Relaxed structures: amorphous Ta41Al36Zr15Si8 oxide

A learned potential made each cell by melting and quenching, and DFT then relaxed it at 0 K.

A cell of the glass, with its volume free (Al12O69Si3Ta14Zr5), relaxed in r2SCAN+rVV10:
103
Lattice="10.9589 0 0 0 10.9589 0 0 0 10.9589" pbc="T T T"
Zr 4.367 4.416 0.022
O 1.482 6.029 0.007
O 2.566 1.305 0.146
O 9.554 10.272 0.157
Ta 1.449 8.233 0.425
Ta 8.955 8.365 0.415
O 7.32 1.02 0.459
O 4.75 8.032 0.64
O 1.367 10.042 0.628
O 0.066 1.662 0.66
O 7.21 9.126 0.747
O 8.59 3.147 0.82
Al 9.285 4.827 0.753
Ta 9.149 1.039 0.903
Al 6.765 2.7 0.924
O 2.594 3.798 0.923
O 6.153 4.409 1.018
O 8.493 6.487 1.081
Ta 5.548 9.804 1.267
O 4.686 0.569 1.514
O 10.795 8.1 1.648
O 2.439 7.461 1.814
O 10.601 5.156 1.9
O 4.148 5.556 1.892
Zr 1.84 2.118 1.958
Zr 1.724 5.305 1.984
Al 4.184 7.324 2.281
O 9.082 0.452 2.629
Al 5.821 5.133 2.626
O 8.69 8.461 2.651
O 6.583 2.408 2.8
Al 7.991 6.7 2.856
O 6.151 6.891 2.924
O 4.696 9 2.851
O 6.515 10.684 2.921
O 0.972 3.545 3.031
Al 5.307 1.157 3.11
O 3.597 2.266 3.112
O 7.639 4.895 3.051
O 0.838 0.789 3.152
Ta 10.707 7.952 3.526
O 1.026 6.368 3.806
Ta 8.146 10.076 3.804
O 1.368 8.999 3.867
O 9.443 6.532 4.013
Zr 10.478 4.635 4.101
O 3.764 7.073 4.117
O 9.251 3.023 4.199
O 5.438 4.211 4.23
O 2.831 4.583 4.179
Ta 7.465 3.424 4.431
O 10.022 9.504 4.502
Ta 0.925 10.685 4.615
Ta 5.313 8.181 4.691
O 7.161 8.713 4.673
Ta 3.933 3.196 4.757
O 4.996 1.354 4.865
Al 2.499 6.186 5.041
O 2.516 0.34 5.271
O 8.063 0.276 5.255
O 7.711 4.917 5.616
O 0.36 4.72 5.841
O 5.775 6.77 5.802
O 4.743 9.55 5.757
O 7.118 2.508 6.11
O 1.796 7.504 6.05
O 10.892 0.371 6.191
Zr 4.065 0.295 6.648
O 3.613 2.557 6.598
Si 6.898 5.893 6.635
O 2.985 5.239 6.65
Ta 7.541 0.892 6.981
O 7.954 6.933 7.226
Al 1.326 4.764 7.269
O 2.775 9.86 7.514
O 8.424 9.891 7.542
O 5.895 0.413 7.625
O 5.903 5.106 7.622
Ta 1.905 8.249 7.711
O 0.104 8.951 7.796
Ta 10.264 10.707 7.81
Al 4.259 5.572 7.998
O 3.726 7.323 7.963
O 8.978 1.284 8.129
O 1.53 3.214 8.067
Al 7.724 8.366 8.13
Si 3.067 2.768 8.172
O 0.942 6.131 8.387
O 6.039 8.514 8.646
O 3.595 1.336 8.742
O 3.794 4.03 8.926
O 0.489 0.369 9.077
Ta 4.552 8.122 9.625
O 8.45 8.063 9.675
O 2.503 8.384 9.768
Si 0.246 6.104 9.867
O 4.663 6.173 9.869
O 10.026 5.083 10.129
O 10.825 7.694 10.26
O 4.704 10.179 10.4
Al 4.215 0.998 10.537
Al 1.069 0.542 10.661
O 5.192 2.5 10.819

A cell of the glass, with its volume free (Al12O67Si2Ta14Zr5), relaxed in r2SCAN+rVV10:
100
Lattice="10.7088 0 0 0 10.7088 0 0 0 10.7088" pbc="T T T"
O 8.147 4.724 0.026
O 3.887 2.411 0.068
O 4.924 7.797 0.315
O 6.582 2.477 0.617
O 0.336 5.56 0.637
O 4.817 10.575 0.583
Al 3.819 6.369 0.711
O 7.605 7.543 0.775
O 8.257 10.462 0.833
O 5.262 5.226 0.873
Ta 9.274 6.113 0.868
O 2.349 9.775 0.944
O 2.849 4.856 0.955
Al 5.127 1.521 1.093
O 9.472 2.207 1.17
O 10.013 7.945 1.293
Al 1.194 8.28 1.334
O 1.508 1.424 1.576
Ta 2.611 3.055 1.619
Ta 4.311 9.144 1.615
O 2.874 7.516 1.768
Ta 8.092 1.164 2.084
O 6.216 0.809 2.443
O 4.175 2.339 2.528
O 8.54 6.037 2.549
Al 7.287 7.394 2.548
Al 1.844 10.64 2.572
O 5.891 8.823 2.69
O 0.617 9.346 2.757
O 1.544 3.813 2.972
O 5.943 6.34 3.135
O 3.441 9.923 3.231
O 9.067 0.304 3.4
O 7.336 2.64 3.571
O 8.172 8.514 3.655
Al 9.769 9.401 3.708
O 9.741 3.93 3.927
O 1.685 0.845 4.101
Si 0.545 4.347 4.125
Zr 5.496 1.839 4.191
O 0.699 6.017 4.258
Al 6.689 9.302 4.441
O 3.699 5.165 4.621
O 5.441 10.612 4.749
Ta 5.214 6.203 4.797
Al 3.999 9.454 4.914
O 5.32 8.132 5.129
O 2.688 8.237 5.135
Zr 8.175 3.606 5.201
O 10.606 9.049 5.278
O 3.697 2.539 5.351
O 1.185 3.578 5.471
O 6.759 5.277 5.47
Ta 1.163 7.319 5.542
Ta 2.169 1.427 5.744
O 6.246 2.505 5.946
O 7.71 9.779 5.865
O 9.113 2.195 6.15
O 3.334 10.599 6.334
Zr 3.037 4.377 6.534
O 9.675 4.776 6.502
O 0.474 0.889 6.579
O 1.957 6.033 6.66
O 4.725 5.61 6.902
Al 10.592 9.925 6.864
O 10.611 7.459 7.085
Zr 10.533 2.95 7.239
O 7.85 6.671 7.345
O 2.082 2.599 7.419
O 5.551 9.733 7.404
O 7.608 3.843 7.516
Ta 6.494 5.35 7.577
Al 6.297 2.395 7.703
Ta 7.455 10.029 7.687
O 1.276 9.469 7.812
Si 4.261 10.577 7.774
Ta 9.64 6.155 7.872
O 4.499 1.461 8.143
O 9.347 9.746 8.135
O 7.259 1.056 8.244
O 0.268 4.912 8.646
O 5.672 3.697 8.817
O 3.033 4.168 8.816
O 3.588 9.768 8.986
O 10.02 2.314 9.075
Al 3.122 2.353 9.11
O 6.29 6.097 9.345
O 7.271 8.898 9.312
O 1.871 1.089 9.519
O 9.284 6.927 9.629
Ta 1.768 9.829 9.556
Ta 1.735 5.139 9.943
O 2.862 6.581 9.887
Al 6.44 7.631 10.178
O 0.874 8.279 10.232
Zr 9.217 9.028 10.386
O 10.654 10.564 10.413
Ta 0.118 1.758 10.644
Ta 6.36 4.201 10.566
O 1.377 3.258 10.676

A cell of the glass, with its volume free (Al12O69Si3Ta14Zr5), relaxed in r2SCAN+rVV10:
103
Lattice="10.8491 0 0 0 10.8491 0 0 0 10.8491" pbc="T T T"
Si 9.697 1.81 0.002
O 0.514 1.964 0.059
O 6.338 0.808 0.222
O 9.41 0.23 0.4
O 3.118 6.511 0.721
O 6.063 6.921 0.69
Ta 7.747 7.646 0.753
Al 7.69 10.646 0.763
Al 2.017 0.8 0.897
O 8.89 2.851 0.891
O 1.905 3.848 0.949
O 0.442 6.06 0.878
O 9.994 8.331 0.92
Si 1.966 5.456 1.027
O 3.716 0.482 1.219
O 4.345 3.106 1.367
O 0.779 10.418 1.603
O 7.648 9.271 1.937
Zr 5.308 1.311 2.061
O 8.469 6.783 2.33
Ta 10.392 6.8 2.33
O 7.58 0.896 2.359
O 1.762 1.701 2.524
Al 8.339 2.606 2.572
O 6.611 3.306 2.589
O 2.325 5.422 2.733
Zr 2.895 3.357 2.989
O 0.902 7.861 3.039
O 3.941 7.951 2.951
O 9.929 1.848 3.058
Ta 0.282 0.535 3.204
O 10.556 5.166 3.27
Al 2.465 7.089 3.326
O 5.583 10.427 3.335
O 4.379 2.103 3.815
Zr 7.723 10.187 3.822
O 8.451 3.836 4.054
O 9.802 10.169 4.127
Ta 6.429 4.379 4.156
Ta 4.745 8.972 4.247
O 4.55 4.824 4.38
O 6.729 8.676 4.821
O 1.05 0.502 4.958
O 7.605 0.942 4.973
O 2.291 3.068 4.987
O 7.108 5.967 4.969
O 3.382 9.924 4.963
Ta 9.975 4.731 5.063
O 2.338 7.034 5.07
O 9.928 6.813 5.27
O 10.516 2.967 5.602
O 6.245 3.163 5.579
O 4.754 7.525 5.64
Zr 4.067 2.344 5.888
O 0.869 5.19 5.855
Al 10.261 10.378 5.945
Al 1.168 2.057 6.116
Si 6.907 1.732 6.15
Zr 3.688 5.839 6.243
Ta 0.679 7.092 6.217
O 0.713 9.135 6.159
Al 2.209 10.288 6.191
Ta 6.629 7.308 6.374
O 8.783 9.743 6.628
O 2.648 1.131 6.69
O 5.535 1.111 6.713
O 9.189 4.618 6.885
O 10.569 0.993 6.953
O 8.009 2.282 7.156
O 4.18 3.981 7.152
O 5.533 6.005 7.329
O 6.337 8.823 7.542
Ta 9.762 2.738 7.629
O 2.39 6.669 7.551
O 8.15 7.125 7.579
O 2.768 9.431 7.627
O 1.011 2.935 7.858
O 10.751 6.743 8.027
Ta 7.962 9.491 8.308
Al 5.572 4.447 8.393
O 7.31 0.302 8.618
O 7.31 4.733 8.722
Ta 8.894 5.644 8.662
Al 1.396 6.741 8.999
O 9.87 9.456 9.125
O 4.487 0.082 9.214
O 10.146 4.192 9.175
O 9.432 1.827 9.263
O 5.565 2.789 9.29
Al 5.908 1.064 9.357
Ta 3.253 9.615 9.352
Ta 1.294 3.394 9.714
O 4.244 8.083 9.724
O 2.95 2.616 9.771
O 1.746 5.237 9.798
O 4.682 5.056 9.87
O 1.394 8.215 9.952
O 1.771 10.651 10.225
O 8.685 6.582 10.299
O 7.577 9.17 10.34
Al 4.373 3.397 10.486
Ta 0.086 9.487 10.62
Al 4.568 6.653 10.654

A cell of the glass, with its volume free (Al13O68Si3Ta13Zr5), relaxed in r2SCAN+rVV10:
102
Lattice="10.8164 0 0 0 10.8164 0 0 0 10.8164" pbc="T T T"
O 8.752 10.481 0.042
O 3.506 0.317 0.206
O 10.496 8.569 0.416
O 0.089 6.146 0.508
O 1.055 2.324 0.686
Zr 0.035 4.17 0.77
O 6.454 4.023 0.875
Zr 8.059 1.461 0.99
Al 10.216 10.213 1.073
O 6.024 0.669 1.19
O 9.048 3.517 1.393
O 5.723 8.692 1.444
Ta 2.094 0.829 1.509
O 4.145 4.821 1.744
O 2.422 6.931 1.941
Zr 0.555 7.755 2.039
O 3.428 2.038 2.169
O 7.975 6.061 2.163
O 0.889 10.058 2.223
O 9.286 0.467 2.324
O 1.317 4.34 2.262
Ta 7.523 4.238 2.523
Ta 5.228 10.111 2.502
O 3.328 10.328 2.738
O 7.554 2.276 2.921
Ta 2.737 5.318 2.851
O 9.478 8.33 2.85
O 10.809 6.249 3.407
O 1.48 1.305 3.473
O 5.923 4.487 3.621
O 6.736 10.741 3.58
Ta 8.823 6.837 3.73
Al 8.329 0.865 3.856
Al 3.108 2.115 3.897
O 1.259 8.382 4.042
O 8.622 4.69 4.168
O 5.058 9.117 4.173
Zr 1.692 10.319 4.328
O 2.819 3.76 4.366
O 7.33 7.689 4.523
O 2.666 6.207 4.64
O 4.924 2.338 4.756
O 9.135 1.987 5.089
Si 5.602 3.841 5.054
O 3.26 0.707 5.228
Ta 0.725 6.886 5.188
Ta 6.665 9.334 5.187
O 8.412 10.394 5.26
Al 8.562 3.599 5.602
O 9.705 7.047 5.559
Al 2.777 4.775 5.813
O 0.938 5.079 5.943
Si 4.612 1.259 6.034
O 6.871 3.624 5.957
O 4.622 4.831 5.969
O 0.457 10.305 6.068
O 5.803 0.223 6.327
O 1.319 7.896 6.678
Zr 9.392 0.709 6.765
O 9.359 4.526 6.903
O 6.197 8.732 6.877
O 4.325 2.154 7.281
O 0.045 2.442 7.491
O 2.439 4.15 7.532
Al 5.225 5.605 7.485
O 6.871 6.156 7.468
O 8.228 2.169 7.58
Ta 0.415 4.276 7.687
O 3.863 6.718 7.805
Ta 0.793 9.326 7.815
Al 6.311 10.087 8.023
O 8.071 10.463 8.001
Ta 8.452 5.721 8.329
O 2.451 9.983 8.275
O 10.679 0.201 8.402
Al 3.609 3.084 8.542
O 10.512 5.949 8.482
O 4.945 4.4 8.723
O 9.991 8.628 8.689
O 2.303 1.875 8.994
O 5.1 0.101 9.069
Si 8.068 2.563 9.106
O 7.971 4.188 9.279
O 1.459 7.708 9.341
Al 8.533 9.466 9.417
Ta 0.574 1.69 9.528
Ta 3.169 6.935 9.496
O 6.816 8.955 9.524
Al 3.569 10.205 9.546
O 0.497 3.786 9.586
O 8.618 6.878 9.772
Al 10.474 7.247 9.924
O 6.888 1.864 9.974
O 9.356 2.106 10.04
O 4.049 8.591 10.095
O 4.325 2.754 10.294
O 2.949 5.264 10.259
O 5.276 6.446 10.364
Al 5.221 1.23 10.5
Al 5.746 8.129 10.611
O 0.758 0.146 10.781
Ta 4.876 4.564 10.804

A cell of the glass, with its volume free (Al12O67Si2Ta14Zr5), relaxed in r2SCAN+rVV10:
100
Lattice="10.762 0 0 0 10.762 0 0 0 10.762" pbc="T T T"
O 7.221 0.616 0.047
O 4.361 3.493 0.01
O 6.858 3.483 0.007
O 10.172 1.576 0.106
Al 8.613 2.824 0.063
O 0.351 6.54 0.238
O 4.318 0.684 0.378
O 6.629 8.715 0.42
Al 5.605 4.71 0.503
O 9.52 4.157 0.701
Al 7.998 9.796 0.739
O 0.713 8.936 0.878
O 3.291 7.736 1.144
Zr 4.633 9.208 1.064
Al 1.59 10.518 1.114
O 1.85 1.619 1.272
O 9.116 8.296 1.439
Ta 1.601 7.113 1.565
O 8.343 2.233 1.781
O 5.64 2.07 1.926
O 5.198 5.535 1.962
O 3.096 10.233 2.006
Zr 10.458 2.139 2.159
Ta 3.699 1.536 2.303
O 0.336 0.07 2.42
O 2.062 5.522 2.362
O 8.424 10.441 2.356
Ta 10.177 9.193 2.706
O 3.255 3.315 2.793
O 5.451 8.119 2.798
O 5.838 10.668 2.947
Ta 7.336 1.274 3.085
O 0.64 3.501 3.119
O 0.724 7.803 3.124
Si 5.308 6.523 3.209
Si 2.049 4.236 3.382
O 9.493 1.569 3.882
O 3.506 1.052 4.029
O 6.639 5.934 4.014
O 7.044 2.897 4.138
Al 5.498 9.407 4.12
O 4.028 6.691 4.244
O 9.868 9.457 4.581
O 3.839 9.41 4.836
O 7.693 0.393 4.941
O 2.12 4.693 4.899
Ta 6.735 4.454 5.205
O 6.635 8.64 5.17
Ta 9.929 0.446 5.396
O 4.924 4.269 5.391
O 0.938 0.962 5.536
Al 3.628 0.346 5.662
Ta 3.283 7.715 5.692
O 5.352 0.205 5.993
O 1.581 8.496 6.07
O 8.367 4.414 6.292
O 3.528 2.104 6.36
O 0.218 3.515 6.428
Al 1.508 5.114 6.466
Ta 6.906 0.948 6.601
O 0.248 6.3 6.637
O 8.978 1.619 6.713
O 6.365 5.985 6.749
O 6.38 2.764 6.828
Al 4.677 3.307 6.825
Ta 6.934 7.77 6.773
O 8.783 7.77 6.825
O 2.969 6.252 6.913
O 4.673 8.03 6.948
Zr 1.656 2.129 7.116
Ta 10.7 8.084 7.063
O 10.118 10.129 7.153
O 2.907 10.681 7.345
Ta 9.431 3.507 7.516
O 2.078 4.061 7.789
O 7.509 10.577 7.946
O 4.579 4.337 8.232
Zr 4.666 6.393 8.345
O 0.221 1.738 8.508
O 6.443 7.912 8.6
Zr 9.31 0.447 8.796
O 9.899 4.761 8.769
O 5.18 1.209 8.855
O 0.196 8.115 8.86
O 8.492 2.422 9.03
Ta 3.485 0.12 9.126
O 2.71 2.044 9.098
Ta 2.902 4.124 9.574
O 3.16 5.969 9.696
O 4.123 9.245 9.798
O 1.751 0.043 10.092
O 5.898 6.028 10.133
O 8.761 6.856 10.136
Al 7.078 7.343 10.134
O 9.189 9.691 10.144
Al 1.118 1.885 10.186
Al 9.864 5.433 10.386
O 1.329 3.691 10.454
Al 10.128 8.146 10.495
Ta 5.813 1.819 10.581

A cell of the glass, with its volume free (Al11O65Si3Ta13Zr5), relaxed in r2SCAN+rVV10:
97
Lattice="11.0171 0 0 0 11.0171 0 0 0 11.0171" pbc="T T T"
Ta 3.926 5.379 0.014
O 1.914 4.962 0.071
O 0.521 1.217 0.244
O 5.824 6.052 0.15
O 3.451 7.164 0.169
Al 10.793 9.203 0.263
Ta 7.31 9.833 0.535
O 5.478 9.996 0.543
O 9.38 10.326 1.039
O 10.493 7.642 1.14
O 7.64 8.025 1.053
Al 9.404 3.558 1.235
O 1.082 9.891 1.259
O 3.347 0.498 1.426
Ta 7.288 6.169 1.522
O 9.143 1.88 1.61
O 7.954 4.435 1.6
O 3.787 4.554 1.717
Ta 1.84 4.433 1.839
O 10.67 4.686 1.819
Ta 1.336 0.634 1.864
O 1.602 2.656 2.161
O 7.243 10.745 2.173
Ta 10.623 6.542 2.542
Ta 9.016 0.33 2.827
O 6.181 6.379 2.947
Al 4.147 0.567 2.986
O 1.48 5.936 2.967
O 8.799 6.567 3.05
O 10.945 0.654 3.092
O 4.452 9.979 3.547
O 5.197 1.735 3.747
O 2.533 0.768 3.78
O 9.389 9.751 3.892
O 0.263 7.762 3.998
O 8.051 0.873 4.363
Zr 7.236 7 4.646
O 6.54 9.02 4.572
O 2.984 8.146 4.861
Si 1.569 7.437 5.026
Al 10.251 8.855 5.204
Ta 4.664 9.167 5.172
Si 2.508 0.938 5.39
O 7.743 5.316 5.406
O 5.28 7.232 5.547
Zr 7.872 10.225 5.475
Ta 5.583 1.87 5.576
O 8.689 8.11 5.599
O 10.465 4.858 5.733
O 1.809 5.978 5.692
O 3.572 2.141 5.828
O 7.068 2.911 5.816
O 5.868 0.035 5.858
O 9.659 2.303 5.912
O 3.284 10.599 6.016
O 1.117 1.087 6.08
Ta 8.775 3.922 6.195
O 0.697 8.28 6.17
O 9.943 10.369 6.342
Si 0.773 5.08 6.635
Al 10.536 1.056 6.686
O 4.194 4.698 6.725
O 1.53 3.798 7.236
Zr 4.351 6.575 7.253
O 4.783 9.042 7.317
O 7.696 10.147 7.594
O 5.369 2.207 7.713
Zr 3.386 3.264 7.786
O 0.422 6.068 7.889
O 8.771 4.252 7.971
O 1.523 9.745 8.027
O 9.865 8.364 8.105
Ta 3.238 10.456 8.078
Ta 0.6 7.924 8.187
Al 9.43 10.115 8.184
O 2.891 1.197 8.334
Al 6.215 9.555 8.345
O 9.894 0.931 8.355
O 5.879 6.518 8.39
O 2.817 7.452 8.454
O 5.215 10.875 8.936
Ta 6.12 1.686 9.431
O 3.926 4.403 9.43
Al 8.411 4.299 9.666
O 6.887 8.653 9.693
O 6.977 3.275 9.782
Al 6.81 6.889 9.788
O 10.025 10.059 9.875
O 3.198 9.871 10.035
O 0.881 8.192 10.111
Al 2.647 8.197 10.101
O 7.538 0.487 10.261
O 8.181 5.926 10.288
Zr 9.727 1.058 10.501
O 9.565 3.274 10.514
O 4.759 1.693 10.646
Al 4.211 11.008 10.975
